Relaxed surfaces of RbCaReO5 (Cmcm)

Miller indices refer to the conventional cell with roughly a = 5.5 Å, b = 16.8 Å, c = 5.8 Å. A slab's termination, or an adsorbate's site, needn't be the most stable one. Unless it was free, the lattice is the bulk crystal's, which may come from another functional.

A (010) slab (4 Ca, 20 O, 4 Rb and 4 Re atoms), relaxed in r2SCAN:
32
Lattice="5.5193 0 0 0 5.7245 0 0 0 31.6449" pbc="T T F"
O 0 4.293 7.957
Rb 2.76 1.431 8.551
Re 0 4.293 9.683
O 1.237 3.048 10.218
O 4.282 3.048 10.218
O 1.237 5.538 10.218
O 4.282 5.538 10.218
Ca 0 1.431 11.59
Ca 2.76 4.293 11.653
O 1.522 0.189 13.022
O 3.998 0.189 13.022
O 1.522 2.673 13.022
O 3.998 2.673 13.022
Re 2.76 1.431 13.558
Rb 0 4.293 14.682
O 2.76 1.431 15.288
O 2.76 4.293 16.357
Rb 0 1.431 16.963
Re 2.76 4.293 18.087
O 1.522 3.052 18.623
O 3.998 3.052 18.623
O 1.522 5.535 18.623
O 3.998 5.535 18.623
Ca 2.76 1.431 19.992
Ca 0 4.293 20.055
O 1.237 0.186 21.427
O 4.282 0.186 21.427
O 1.237 2.676 21.427
O 4.282 2.676 21.427
Re 0 1.431 21.962
Rb 2.76 4.293 23.094
O 0 1.431 23.688

A (131) slab (8 Ca, 40 O, 8 Rb and 8 Re atoms), relaxed in r2SCAN with the first 32 atoms held:
64
Lattice="7.9519 0 0 -2.2056 10.3094 0 0 0 30.1094" pbc="T T F"
O 0.629 7.592 12.433
O 0.578 0.6 12.598
O 5.023 0.565 12.647
O 4.682 7.322 12.814
Re 6.777 1.02 12.932
O 4.716 4.46 12.935
Rb 0.74 4.953 13.284
Ca 2.656 8.569 13.412
Ca -1.32 8.631 13.456
Rb 2.801 1.938 13.583
O 6.777 2.431 13.932
Re 4.716 5.871 13.935
O 4.605 9.878 14.053
O 6.469 6.326 14.22
O 2.963 6.291 14.269
O 0.706 9.608 14.434
O 4.75 5.295 15.675
O 2.493 8.612 15.84
O -1.013 8.578 15.889
O 0.851 5.025 16.056
O 0.885 2.163 16.177
Re 0.74 9.032 16.174
Rb 4.861 2.656 16.526
Ca -1.175 6.272 16.654
Ca 2.801 6.334 16.698
Rb 4.716 9.95 16.825
O 2.946 0.134 17.174
Re 0.885 3.574 17.177
O 0.774 7.581 17.295
O 2.639 4.029 17.462
O 7.084 3.994 17.511
O 4.827 7.311 17.676
O 2.9 4.527 8.472
O 1.261 2.497 8.99
O 4.44 2.701 9.356
Rb 6.946 3.977 9.461
O 0.577 9.565 9.534
Re 2.738 3.263 9.674
O 0.525 6.692 9.745
Rb 3.958 6.585 10.177
Ca 0.982 0.591 10.34
Ca 4.571 0.655 10.409
Re 0.558 8.141 10.683
O 2.737 1.738 10.928
O 2.409 4.331 11.028
O -1.181 8.602 11.01
O 2.339 8.607 10.961
O 6.767 1.435 11.107
O 0.895 3.159 19.002
O 5.252 0.263 19.082
O -1.315 6.301 19.099
O 3.117 6.297 19.148
O 4.924 2.856 19.181
Re 4.898 6.762 19.427
Ca 3.091 3.939 19.7
Ca 6.68 4.004 19.769
Rb 1.498 8.318 19.933
Re 4.924 1.331 20.436
O 4.932 8.212 20.365
Rb 0.716 0.617 20.649
O 4.88 5.338 20.575
O 3.222 1.893 20.754
O 6.401 2.097 21.12
O 4.762 0.067 21.638

A (110) slab (6 Ca, 30 O, 6 Rb and 6 Re atoms), relaxed in r2SCAN:
48
Lattice="5.7245 0 0 0 8.8531 0 0 0 30.9199" pbc="T T F"
Rb 1.431 2.42 8.351
O 0.165 7.712 8.423
O 2.697 7.712 8.423
Ca 4.293 6.316 9.3
Re 1.431 7.817 9.68
O 3.048 4.268 9.757
O 5.538 4.268 9.757
O 4.293 1.725 9.938
O 1.431 0.589 10.296
Re 4.293 3.273 10.689
O 0.208 6.898 10.771
O 2.654 6.898 10.771
Ca 1.431 4.997 11.498
O 3.053 3.242 12.037
O 5.534 3.242 12.037
Rb 4.293 7.788 12.819
Rb 1.431 1.217 13.061
O 0.188 5.637 13.476
O 2.674 5.637 13.476
Ca 4.293 3.998 14.073
Re 1.431 5.791 14.81
O 3.051 2.204 15.073
O 5.536 2.204 15.073
O 1.431 7.458 15.273
O 4.293 8.527 15.647
O 0.189 4.928 15.847
O 2.674 4.928 15.847
Re 4.293 1.342 16.11
Ca 1.431 3.134 16.847
O 3.051 1.496 17.444
O 5.536 1.496 17.444
Rb 4.293 5.915 17.859
Rb 1.431 8.198 18.101
O 0.191 3.89 18.883
O 2.671 3.89 18.883
Ca 4.293 2.136 19.422
O 3.07 0.235 20.148
O 5.517 0.235 20.148
Re 1.431 3.86 20.231
O 4.293 6.544 20.624
O 1.431 5.407 20.982
O 0.186 2.864 21.163
O 2.676 2.864 21.163
Re 4.293 8.168 21.24
Ca 1.431 0.817 21.619
O 3.027 8.273 22.497
O 5.559 8.273 22.497
Rb 4.293 4.713 22.569

A (021) slab (6 Ca, 30 O, 6 Rb and 6 Re atoms), relaxed in r2SCAN:
48
Lattice="5.5193 0 0 -2.7597 10.175 0 0 0 29.0185" pbc="T T F"
Rb 0 0.054 8.03
O 1.485 2.432 8.421
O 4.035 2.432 8.421
O 0 8.743 8.681
Ca 0 4.17 8.96
O -1.23 6.19 9.169
O 1.23 6.19 9.169
Re 2.76 2.579 9.695
Re 0 7.395 9.785
O 2.76 1.079 10.562
O 1.547 3.702 10.555
O 3.973 3.702 10.555
Ca 2.76 5.823 10.976
O -1.234 7.747 11.099
O 1.234 7.747 11.099
Rb 2.76 10.016 11.627
Rb 0 3.365 12.784
O -1.521 5.686 13.081
O 1.521 5.686 13.081
Ca 0 7.548 13.252
O 2.76 1.949 13.646
O -1.24 9.555 13.873
O 1.24 9.555 13.873
Re 2.76 5.93 14.411
Re 2.76 0.511 14.607
O -1.519 7.061 15.145
O 1.519 7.061 15.145
O 2.76 4.492 15.373
Ca 2.76 9.068 15.767
O 1.521 0.756 15.938
O 3.999 0.756 15.938
Rb 0 3.077 16.235
Rb 0 6.6 17.392
O -1.526 8.869 17.919
O 1.526 8.869 17.919
Ca 2.76 0.618 18.043
O 1.547 2.74 18.464
O 3.973 2.74 18.464
O 2.76 5.362 18.457
Re 2.76 9.221 19.234
Re 2.76 3.863 19.324
O 1.23 0.251 19.849
O 4.29 0.251 19.849
Ca 0 2.272 20.058
O 2.76 7.874 20.337
O 1.485 4.009 20.597
O 4.035 4.009 20.597
Rb 0 6.388 20.989

A (151) slab (10 Ca, 50 O, 10 Rb and 10 Re atoms), relaxed in r2SCAN with the first 28 atoms held:
80
Lattice="7.9519 0 0 1.6253 13.0166 0 0 0 29.1992" pbc="T T F"
O 4.554 0.189 12.227
O 1.047 0.144 12.266
O 2.69 3.672 12.95
Rb 6.632 6.083 13.085
O 8.547 8.687 13.086
O 6.742 3.315 13.252
O 4.46 11.845 13.38
O 2.656 6.474 13.546
Rb 4.571 9.078 13.547
O 8.513 11.489 13.681
O 0.578 2 14.366
O 5.023 1.955 14.404
Re 8.547 9.805 14.405
Ca 6.486 12.548 14.571
Ca 2.511 12.597 14.628
Re 6.777 2.324 14.794
O 6.794 10.128 14.834
O 2.348 10.174 14.795
O 6.811 0.639 15.518
Rb 2.801 3.051 15.653
O 4.716 5.655 15.653
O 2.912 0.283 15.82
O 8.581 8.813 15.947
O 6.777 3.441 16.114
Rb 8.692 6.045 16.114
O 4.682 8.457 16.249
O 6.324 11.985 16.933
O 2.818 11.939 16.972
O 6.733 1.834 7.902
Rb 2.782 1.838 8.508
O 6.724 4.634 8.572
O 6.786 9.988 8.786
O 5.14 7.898 8.864
Re 6.738 2.924 9.229
O 8.334 8.02 9.289
O 0.56 3.265 9.624
O 4.955 3.261 9.638
Ca 4.905 5.676 9.693
Re 6.621 8.502 9.694
Ca 8.448 5.765 9.767
Rb 2.866 9.111 9.84
O 6.617 6.702 10.545
O 4.365 11.762 10.496
O 2.711 6.159 10.556
O 6.732 1.908 10.752
Rb 8.066 11.872 10.861
O 2.775 1.532 11.158
O 6.274 9.233 11.243
O 0.919 5.029 11.896
O 4.464 5.033 11.901
Re 4.411 12.839 11.851
Ca 0.736 2.554 12.021
Ca 4.772 2.589 12.054
Re 2.689 5.334 12.243
Re 4.682 6.794 16.957
Ca 2.6 9.54 17.146
Ca 6.636 9.574 17.178
O 2.908 7.096 17.298
O 6.452 7.1 17.303
Re 4.586 12.306 17.348
O 1.097 2.896 17.956
O 4.597 10.596 18.041
Rb 7.257 0.257 18.338
O 8.592 10.22 18.447
O 4.66 5.969 18.643
O 3.006 0.367 18.704
O 0.755 5.426 18.655
Rb 4.506 3.017 19.359
Ca 6.876 6.363 19.432
Re 0.751 3.626 19.505
Ca 2.466 6.452 19.506
O 2.417 8.867 19.562
O 6.812 8.863 19.575
O 6.99 4.108 19.911
Re 8.585 9.204 19.97
O 2.232 4.231 20.335
O 0.586 2.14 20.413
O 8.6 7.494 20.627
Rb 4.59 10.29 20.691
O 8.59 10.295 21.297
